Relaxed structures: Fm-3m ZrN(100) on P-3m1 Sb2Te(0001)

14 cells of ZrN(100) on 9 of Sb2Te(0001), with [01-3] along [1-100]; the film is strained by +3.7% and −4.6% in the plane and +0.5% along its normal. The learned potential PET-MAD placed the film on the substrate, for up to three pairs of terminations. DFT then relaxed up to 6 Å on each side of the interface, with the rest of the substrate held and the rest of the film rigid, and the same atoms of each slab alone.

The interface (84 N, 54 Sb, 27 Te and 84 Zr atoms), relaxed in r2SCAN+rVV10:
249
Lattice="0 7.4751 0 -19.4208 -3.7375 0 0 0 43.2" pbc="T T F"
Sb -19.416 -3.735 6.733
Sb -17.259 0.003 6.733
Sb -12.943 0.003 6.733
Sb -8.627 0.003 6.733
Sb -4.311 0.003 6.733
Sb -15.101 3.74 6.733
Sb -10.785 3.74 6.733
Sb -6.469 3.74 6.733
Sb -2.154 3.74 6.733
Sb -19.415 -1.238 8.249
Sb -15.1 -1.238 8.249
Sb -10.784 -1.238 8.249
Sb -6.468 -1.238 8.249
Sb -17.258 2.499 8.249
Sb -12.942 2.499 8.249
Sb -8.626 2.5 8.249
Sb -4.31 2.499 8.249
Sb -2.152 6.237 8.249
Sb -17.267 -2.494 10.55
Sb -15.109 1.243 10.55
Sb -10.793 1.243 10.55
Sb -6.477 1.243 10.55
Sb -2.162 1.243 10.55
Sb -12.951 4.981 10.55
Sb -8.635 4.981 10.55
Sb -4.319 4.981 10.55
Sb -0.004 4.981 10.55
Sb -17.263 0 12.064
Sb -12.947 0 12.064
Sb -8.632 0 12.064
Sb -4.316 0 12.064
Sb 0 0 12.064
Sb -15.105 3.737 12.064
Sb -10.789 3.737 12.064
Sb -6.474 3.737 12.064
Sb -2.158 3.737 12.064
Te -15.105 -1.246 14.615
Te -10.789 -1.246 14.615
Te -6.474 -1.246 14.615
Te -17.263 2.492 14.615
Te -12.947 2.492 14.615
Te -8.632 2.492 14.615
Te -4.316 2.492 14.615
Te 0 2.492 14.615
Te -2.158 6.229 14.615
Sb -17.263 -2.492 16.305
Sb -12.947 -2.492 16.305
Sb -15.105 1.246 16.305
Sb -10.789 1.246 16.305
Sb -6.474 1.246 16.305
Sb -2.158 1.246 16.305
Sb -8.632 4.983 16.305
Sb -4.316 4.983 16.305
Sb 0 4.983 16.305
Te -12.943 0.013 18.236
Te -17.265 0.008 18.306
Te -8.652 0.011 18.328
Te -19.408 3.714 18.264
Te -15.123 3.719 18.274
Te -10.806 3.798 18.283
Te -6.475 3.758 18.313
Te -4.313 0.056 18.418
Te -2.171 3.727 18.382
Sb -10.778 -1.271 20.082
Sb -17.246 2.457 20.094
Sb -4.34 2.623 20.085
Sb -15.094 -1.317 20.2
Sb -19.393 -1.19 20.243
Sb -6.516 -1.128 20.23
Sb -12.922 2.491 20.173
Sb -8.674 2.488 20.222
Sb -2.233 6.339 20.293
Te -15.056 1.195 21.84
Te -17.143 -2.506 21.923
Te -10.855 1.344 21.935
Te -12.998 4.926 21.92
Te -8.697 5.004 21.885
Te -19.363 1.081 22.041
Te -6.671 1.24 22.011
Te -2.074 1.231 21.997
Te -4.244 5.158 22.078
N -18.39 -2.525 24.921
Zr -16.29 -1.882 24.864
N -14.211 -1.198 24.897
Zr -5.173 -0.838 24.864
Zr -12.112 -0.558 24.889
Zr -19.056 -0.257 24.859
N -3.103 -0.163 24.939
N -10.013 0.078 24.908
N -16.977 0.401 24.908
Zr -1.032 0.536 24.886
Zr -7.935 0.774 24.855
Zr -14.894 1.063 24.864
N -12.818 1.729 24.898
Zr -3.779 2.111 24.911
Zr -10.727 2.364 24.862
Zr -17.67 2.667 24.899
N -1.714 2.82 24.931
N -8.641 3.02 24.901
N -15.586 3.333 24.897
Zr -6.565 3.701 24.914
Zr -13.499 4.001 24.863
N -11.403 4.647 24.908
Zr -2.415 5.063 24.864
Zr -9.324 5.301 24.868
N -7.239 5.971 24.914
N -5.84 1.441 24.968
N -4.485 4.327 24.983
N -0.349 5.79 24.954
N -16.279 -1.877 27.099
N -5.177 -0.829 27.088
N -12.114 -0.555 27.082
N -19.053 -0.269 27.094
N -1.02 0.527 27.108
N -7.951 0.773 27.094
N -14.89 1.057 27.111
N -3.789 2.115 27.099
N -10.728 2.376 27.099
N -17.666 2.664 27.087
N -6.566 3.709 27.096
N -13.501 3.991 27.097
N -2.406 5.058 27.088
N -9.338 5.313 27.107
Zr -18.363 -2.534 27.185
Zr -14.203 -1.213 27.178
Zr -3.099 -0.156 27.197
Zr -10.025 0.104 27.181
Zr -16.969 0.388 27.183
Zr -5.869 1.431 27.196
Zr -12.811 1.724 27.175
Zr -1.706 2.799 27.195
Zr -8.652 3.037 27.184
Zr -15.58 3.328 27.182
Zr -4.484 4.382 27.201
Zr -11.415 4.646 27.178
Zr -0.331 5.738 27.193
Zr -7.26 5.986 27.187
N -18.358 -2.553 29.469
Zr -16.277 -1.886 29.469
N -14.196 -1.218 29.469
Zr -5.179 -0.818 29.469
Zr -12.115 -0.551 29.469
Zr -19.051 -0.284 29.469
N -3.098 -0.151 29.469
N -10.034 0.116 29.469
N -16.97 0.383 29.469
Zr -1.018 0.517 29.469
Zr -7.954 0.784 29.469
Zr -14.89 1.051 29.469
N -5.873 1.451 29.469
N -12.809 1.718 29.469
Zr -3.792 2.119 29.469
Zr -10.728 2.386 29.469
Zr -17.664 2.653 29.469
N -1.711 2.786 29.469
N -8.647 3.053 29.469
N -15.583 3.32 29.469
Zr -6.566 3.72 29.469
Zr -13.502 3.987 29.469
N -4.486 4.388 29.469
N -11.422 4.655 29.469
Zr -2.405 5.055 29.469
Zr -9.341 5.322 29.469
N -0.324 5.723 29.469
N -7.26 5.99 29.469
Zr -18.358 -2.553 31.77
N -16.277 -1.886 31.77
Zr -14.196 -1.218 31.77
N -5.179 -0.818 31.77
N -12.115 -0.551 31.77
N -19.051 -0.284 31.77
Zr -3.098 -0.151 31.77
Zr -10.034 0.116 31.77
Zr -16.97 0.383 31.77
N -1.018 0.517 31.77
N -7.954 0.784 31.77
N -14.89 1.051 31.77
Zr -5.873 1.451 31.77
Zr -12.809 1.718 31.77
N -3.792 2.119 31.77
N -10.728 2.386 31.77
N -17.664 2.653 31.77
Zr -1.711 2.786 31.77
Zr -8.647 3.053 31.77
Zr -15.583 3.32 31.77
N -6.566 3.72 31.77
N -13.502 3.987 31.77
Zr -4.486 4.388 31.77
Zr -11.422 4.655 31.77
N -2.405 5.055 31.77
N -9.341 5.322 31.77
Zr -0.324 5.723 31.77
Zr -7.26 5.99 31.77
N -18.357 -2.555 34.084
Zr -16.278 -1.886 34.052
N -14.196 -1.22 34.084
Zr -5.181 -0.819 34.052
Zr -12.117 -0.552 34.052
Zr -19.053 -0.285 34.052
N -3.098 -0.153 34.084
N -10.034 0.114 34.084
N -16.97 0.381 34.084
Zr -1.019 0.516 34.052
Zr -7.955 0.783 34.052
Zr -14.891 1.05 34.052
N -5.872 1.449 34.084
N -12.808 1.716 34.084
Zr -3.793 2.118 34.052
Zr -10.729 2.385 34.052
Zr -17.666 2.652 34.052
N -1.711 2.784 34.084
N -8.647 3.051 34.084
N -15.583 3.318 34.084
Zr -6.568 3.72 34.052
Zr -13.504 3.987 34.052
N -4.485 4.386 34.084
N -11.421 4.653 34.084
Zr -2.406 5.055 34.052
Zr -9.342 5.322 34.052
N -0.324 5.721 34.084
N -7.26 5.988 34.084
Zr -18.357 -2.554 36.245
Zr -14.196 -1.219 36.245
Zr -3.098 -0.151 36.245
Zr -10.034 0.116 36.245
Zr -16.97 0.383 36.245
Zr -5.872 1.45 36.245
Zr -12.808 1.717 36.245
Zr -1.711 2.785 36.245
Zr -8.647 3.052 36.245
Zr -15.583 3.319 36.245
Zr -4.485 4.387 36.245
Zr -11.421 4.654 36.245
Zr -0.324 5.722 36.245
Zr -7.26 5.989 36.245
N -16.275 -1.887 36.46
N -5.177 -0.819 36.46
N -12.114 -0.552 36.46
N -19.049 -0.285 36.46
N -1.016 0.516 36.46
N -7.952 0.783 36.46
N -14.888 1.05 36.46
N -3.79 2.118 36.46
N -10.726 2.384 36.46
N -17.662 2.651 36.46
N -6.565 3.719 36.46
N -13.501 3.986 36.46
N -2.403 5.054 36.46
N -9.339 5.321 36.46

The strained slab of Fm-3m ZrN(100) alone (84 N and 84 Zr atoms), relaxed in r2SCAN+rVV10:
168
Lattice="0 7.4751 0 -19.4208 -3.7375 0 0 0 25.6" pbc="T T F"
N -18.364 -2.546 6.993
N -14.203 -1.211 6.994
N -3.105 -0.143 6.993
N -10.041 0.124 6.994
N -16.977 0.391 6.993
N -5.88 1.459 6.993
N -12.815 1.726 6.993
N -1.718 2.794 6.993
N -8.654 3.06 6.993
N -15.59 3.328 6.993
N -4.492 4.395 6.993
N -11.428 4.663 6.993
N -0.331 5.73 6.993
N -7.267 5.997 6.993
Zr -16.284 -1.878 7.163
Zr -5.186 -0.81 7.163
Zr -12.122 -0.543 7.163
Zr -19.058 -0.276 7.163
Zr -1.024 0.524 7.163
Zr -7.96 0.792 7.163
Zr -14.896 1.059 7.163
Zr -3.799 2.126 7.163
Zr -10.735 2.393 7.163
Zr -17.671 2.66 7.163
Zr -6.573 3.728 7.163
Zr -13.509 3.995 7.163
Zr -2.412 5.063 7.163
Zr -9.347 5.33 7.163
N -16.284 -1.878 9.33
N -5.186 -0.81 9.33
N -12.122 -0.543 9.329
N -19.058 -0.276 9.33
N -1.024 0.525 9.33
N -7.96 0.791 9.33
N -14.896 1.058 9.33
N -3.799 2.126 9.33
N -10.735 2.393 9.33
N -17.671 2.66 9.33
N -6.573 3.728 9.33
N -13.509 3.996 9.33
N -2.412 5.063 9.33
N -9.348 5.331 9.33
Zr -18.364 -2.546 9.373
Zr -14.203 -1.211 9.373
Zr -3.105 -0.143 9.373
Zr -10.042 0.125 9.373
Zr -16.977 0.392 9.373
Zr -5.88 1.459 9.373
Zr -12.816 1.727 9.373
Zr -1.718 2.794 9.373
Zr -8.654 3.061 9.373
Zr -15.59 3.327 9.373
Zr -4.492 4.396 9.373
Zr -11.428 4.661 9.373
Zr -0.331 5.731 9.373
Zr -7.267 5.997 9.373
N -18.365 -2.545 11.65
Zr -16.284 -1.878 11.65
N -14.203 -1.211 11.65
Zr -5.186 -0.81 11.65
Zr -12.122 -0.543 11.65
Zr -19.058 -0.276 11.65
N -3.105 -0.143 11.65
N -10.041 0.124 11.65
N -16.977 0.391 11.65
Zr -1.025 0.525 11.65
Zr -7.961 0.792 11.65
Zr -14.897 1.059 11.65
N -5.88 1.459 11.65
N -12.816 1.726 11.65
Zr -3.799 2.126 11.65
Zr -10.735 2.393 11.65
Zr -17.671 2.66 11.65
N -1.718 2.794 11.65
N -8.654 3.061 11.65
N -15.59 3.328 11.65
Zr -6.573 3.728 11.65
Zr -13.509 3.995 11.65
N -4.493 4.396 11.65
N -11.429 4.663 11.65
Zr -2.412 5.063 11.65
Zr -9.348 5.33 11.65
N -0.331 5.731 11.65
N -7.267 5.998 11.65
Zr -18.365 -2.545 13.951
N -16.284 -1.878 13.951
Zr -14.203 -1.211 13.951
N -5.186 -0.81 13.951
N -12.122 -0.543 13.951
N -19.058 -0.276 13.951
Zr -3.105 -0.143 13.951
Zr -10.041 0.124 13.951
Zr -16.977 0.391 13.951
N -1.025 0.525 13.951
N -7.961 0.792 13.951
N -14.897 1.059 13.951
Zr -5.88 1.459 13.951
Zr -12.816 1.726 13.951
N -3.799 2.126 13.951
N -10.735 2.393 13.951
N -17.671 2.66 13.951
Zr -1.718 2.794 13.951
Zr -8.654 3.061 13.951
Zr -15.59 3.328 13.951
N -6.573 3.728 13.951
N -13.509 3.995 13.951
Zr -4.493 4.396 13.951
Zr -11.429 4.663 13.951
N -2.412 5.063 13.951
N -9.348 5.33 13.951
Zr -0.331 5.731 13.951
Zr -7.267 5.998 13.951
Zr -16.285 -1.879 16.233
Zr -5.188 -0.811 16.233
Zr -12.124 -0.544 16.233
Zr -19.06 -0.277 16.233
Zr -1.026 0.524 16.233
Zr -7.962 0.791 16.233
Zr -14.898 1.058 16.233
Zr -3.8 2.126 16.233
Zr -10.736 2.393 16.233
Zr -17.672 2.66 16.233
Zr -6.575 3.728 16.233
Zr -13.511 3.995 16.233
Zr -2.413 5.063 16.233
Zr -9.349 5.329 16.233
N -18.364 -2.547 16.265
N -14.203 -1.213 16.265
N -3.105 -0.145 16.265
N -10.041 0.122 16.265
N -16.977 0.389 16.265
N -5.879 1.457 16.265
N -12.815 1.724 16.265
N -1.718 2.792 16.265
N -8.654 3.059 16.265
N -15.59 3.326 16.265
N -4.492 4.394 16.265
N -11.428 4.661 16.265
N -0.331 5.729 16.265
N -7.267 5.996 16.265
Zr -18.364 -2.546 18.426
Zr -14.203 -1.211 18.426
Zr -3.105 -0.144 18.426
Zr -10.041 0.123 18.426
Zr -16.977 0.39 18.426
Zr -5.879 1.458 18.426
Zr -12.815 1.725 18.426
Zr -1.718 2.793 18.426
Zr -8.654 3.06 18.426
Zr -15.59 3.327 18.426
Zr -4.492 4.395 18.426
Zr -11.428 4.662 18.426
Zr -0.331 5.73 18.426
Zr -7.267 5.997 18.426
N -16.282 -1.879 18.642
N -5.184 -0.811 18.642
N -12.12 -0.544 18.642
N -19.056 -0.277 18.642
N -1.023 0.524 18.642
N -7.959 0.79 18.642
N -14.895 1.057 18.642
N -3.797 2.125 18.642
N -10.733 2.392 18.642
N -17.669 2.659 18.642
N -6.572 3.727 18.642
N -13.508 3.994 18.642
N -2.41 5.062 18.642
N -9.346 5.329 18.642

The interface (84 N, 54 Sb, 27 Te and 84 Zr atoms), relaxed in r2SCAN+rVV10:
249
Lattice="0 7.4751 0 -19.4208 -3.7375 0 0 0 43.2" pbc="T T F"
Te -15.105 -1.245 6.798
Te -10.789 -1.245 6.798
Te -6.473 -1.245 6.798
Te -17.263 2.493 6.798
Te -12.947 2.493 6.798
Te -8.631 2.493 6.798
Te -4.315 2.493 6.798
Te 0 2.493 6.798
Te -2.158 6.23 6.798
Sb -17.258 -2.487 8.477
Sb -12.943 -2.487 8.477
Sb -19.416 1.251 8.477
Sb -15.1 1.25 8.477
Sb -10.785 1.25 8.477
Sb -6.469 1.25 8.477
Sb -2.153 1.25 8.477
Sb -8.627 4.988 8.477
Sb -4.311 4.988 8.477
Te -17.262 0.002 10.44
Te -12.947 0.002 10.44
Te -8.631 0.002 10.44
Te -4.315 0.002 10.44
Te 0.001 0.002 10.44
Te -15.104 3.739 10.44
Te -10.789 3.739 10.44
Te -6.473 3.739 10.44
Te -2.157 3.739 10.44
Sb -15.105 -1.246 12.359
Sb -10.789 -1.246 12.359
Sb -6.474 -1.246 12.359
Sb -17.263 2.492 12.359
Sb -12.947 2.492 12.359
Sb -8.632 2.492 12.359
Sb -4.316 2.492 12.359
Sb 0 2.492 12.359
Sb -2.158 6.229 12.359
Te -17.263 -2.492 14.05
Te -12.947 -2.492 14.05
Te -15.105 1.246 14.05
Te -10.789 1.246 14.05
Te -6.474 1.246 14.05
Te -2.158 1.246 14.05
Te -8.632 4.983 14.05
Te -4.316 4.983 14.05
Te 0 4.983 14.05
Sb -17.263 0 16.601
Sb -12.947 0 16.601
Sb -8.632 0 16.601
Sb -4.316 0 16.601
Sb 0 0 16.601
Sb -15.105 3.737 16.601
Sb -10.789 3.737 16.601
Sb -6.474 3.737 16.601
Sb -2.158 3.737 16.601
Sb -15.118 -1.261 18.13
Sb -19.406 -1.24 18.14
Sb -10.814 -1.24 18.11
Sb -6.491 -1.208 18.107
Sb -17.251 2.478 18.135
Sb -12.928 2.506 18.111
Sb -8.619 2.507 18.104
Sb -4.333 2.514 18.114
Sb -2.163 6.248 18.149
Sb -8.632 4.987 20.244
Sb -14.946 1.159 20.31
Sb -10.709 1.206 20.268
Sb -2.248 1.373 20.273
Sb -4.419 5.033 20.262
Sb -17.24 -2.545 20.44
Sb -6.486 1.274 20.403
Sb -12.897 4.922 20.405
Sb -0.048 5.077 21.723
Sb -12.783 0.044 21.843
Sb -8.653 -0.047 21.832
Sb -4.308 0.019 21.801
Sb -10.688 3.689 21.775
Sb -6.53 3.892 21.832
Sb -15.065 3.557 21.878
Sb -16.761 -0.228 21.986
Sb -2.62 3.679 21.988
Sb -0.199 0.496 22.071
Zr -18.828 0.899 24.749
Zr -9.119 -0.938 24.838
Zr -4.941 0.341 24.845
Zr -11.923 0.642 24.841
Zr -0.794 1.693 24.82
Zr -14.688 2.291 24.847
Zr -3.564 3.289 24.835
Zr -10.517 3.587 24.847
Zr -6.351 4.881 24.837
Zr -2.169 6.218 24.844
N -15.384 -2.913 24.917
Zr -13.288 -2.288 24.897
N -11.21 -1.609 24.854
N -18.144 -1.371 24.904
Zr -16.058 -0.694 24.86
N -7.027 -0.298 24.872
N -14.008 -0.004 24.908
N -2.867 1.021 24.893
N -9.837 1.325 24.863
N -16.763 1.608 24.9
Zr -7.735 1.967 24.88
N -5.641 2.604 24.878
N -12.606 2.935 24.861
Zr -17.458 3.851 24.891
N -1.47 3.949 24.942
N -8.439 4.253 24.863
N -4.265 5.55 24.87
N -0.094 6.866 24.962
N -13.286 -2.287 27.077
N -9.125 -0.958 27.076
N -16.063 -0.693 27.111
N -4.957 0.358 27.081
N -11.902 0.645 27.078
N -18.833 0.904 27.072
N -0.798 1.688 27.076
N -7.737 1.97 27.063
N -14.68 2.258 27.071
N -3.568 3.297 27.094
N -10.513 3.582 27.096
N -17.452 3.848 27.072
Zr -8.434 4.25 27.147
N -6.347 4.899 27.074
N -2.189 6.233 27.053
Zr -15.371 -2.952 27.171
Zr -11.2 -1.619 27.151
Zr -18.151 -1.343 27.168
Zr -7.036 -0.309 27.15
Zr -13.99 -0.003 27.162
Zr -2.876 1.033 27.158
Zr -9.826 1.311 27.151
Zr -16.76 1.568 27.165
Zr -5.646 2.627 27.16
Zr -12.59 2.908 27.152
Zr -1.481 3.956 27.155
Zr -4.266 5.556 27.15
Zr -0.107 6.891 27.168
Zr -13.286 -2.299 29.444
N -11.206 -1.632 29.444
N -18.142 -1.365 29.444
Zr -9.125 -0.964 29.444
Zr -16.061 -0.697 29.444
N -7.044 -0.297 29.444
N -13.98 -0.03 29.444
Zr -4.963 0.371 29.444
Zr -11.899 0.638 29.444
Zr -18.835 0.905 29.444
N -2.882 1.038 29.444
N -9.818 1.305 29.444
N -16.754 1.572 29.444
Zr -0.801 1.705 29.444
Zr -7.737 1.972 29.444
Zr -14.674 2.24 29.444
N -5.657 2.64 29.444
N -12.593 2.907 29.444
Zr -3.576 3.307 29.444
Zr -10.512 3.574 29.444
Zr -17.448 3.841 29.444
N -1.495 3.975 29.444
N -8.431 4.242 29.444
N -15.367 4.509 29.444
Zr -6.35 4.909 29.444
N -4.269 5.577 29.444
Zr -2.189 6.244 29.444
N -0.108 6.911 29.444
N -13.286 -2.299 31.746
Zr -11.206 -1.632 31.746
Zr -18.142 -1.365 31.746
N -9.125 -0.964 31.746
N -16.061 -0.697 31.746
Zr -7.044 -0.297 31.746
Zr -13.98 -0.03 31.746
N -4.963 0.371 31.746
N -11.899 0.638 31.746
N -18.835 0.905 31.746
Zr -2.882 1.038 31.746
Zr -9.818 1.305 31.746
Zr -16.754 1.572 31.746
N -0.801 1.705 31.746
N -7.737 1.972 31.746
N -14.674 2.24 31.746
Zr -5.657 2.64 31.746
Zr -12.593 2.907 31.746
N -3.576 3.307 31.746
N -10.512 3.574 31.746
N -17.448 3.841 31.746
Zr -1.495 3.975 31.746
Zr -8.431 4.242 31.746
Zr -15.367 4.509 31.746
N -6.35 4.909 31.746
Zr -4.269 5.577 31.746
N -2.189 6.244 31.746
Zr -0.108 6.911 31.746
Zr -13.288 -2.3 34.028
Zr -9.126 -0.965 34.028
Zr -16.062 -0.698 34.028
Zr -4.964 0.37 34.028
Zr -11.9 0.637 34.028
Zr -18.837 0.904 34.028
Zr -0.803 1.705 34.028
Zr -7.739 1.972 34.028
Zr -14.675 2.239 34.028
Zr -3.577 3.307 34.028
Zr -10.513 3.574 34.028
Zr -17.449 3.841 34.028
Zr -6.352 4.909 34.028
Zr -2.19 6.243 34.028
N -11.205 -1.633 34.059
N -18.141 -1.367 34.059
N -7.043 -0.299 34.059
N -13.979 -0.032 34.059
N -2.882 1.036 34.059
N -9.818 1.303 34.059
N -16.754 1.57 34.059
N -5.656 2.638 34.059
N -12.592 2.905 34.059
N -1.495 3.973 34.059
N -8.431 4.24 34.059
N -15.367 4.507 34.059
N -4.269 5.575 34.059
N -0.107 6.909 34.059
Zr -11.205 -1.632 36.22
Zr -18.141 -1.365 36.22
Zr -7.043 -0.298 36.22
Zr -13.979 -0.031 36.22
Zr -2.882 1.037 36.22
Zr -9.818 1.304 36.22
Zr -16.754 1.571 36.22
Zr -5.656 2.639 36.22
Zr -12.592 2.906 36.22
Zr -1.495 3.974 36.22
Zr -8.431 4.241 36.22
Zr -15.367 4.508 36.22
Zr -4.269 5.576 36.22
Zr -0.107 6.911 36.22
N -13.285 -2.3 36.436
N -9.123 -0.965 36.436
N -16.059 -0.698 36.436
N -4.961 0.37 36.436
N -11.897 0.636 36.436
N -18.833 0.904 36.436
N -0.8 1.704 36.436
N -7.736 1.971 36.436
N -14.672 2.238 36.436
N -3.574 3.306 36.436
N -10.51 3.573 36.436
N -17.446 3.84 36.436
N -6.349 4.908 36.436
N -2.187 6.243 36.436
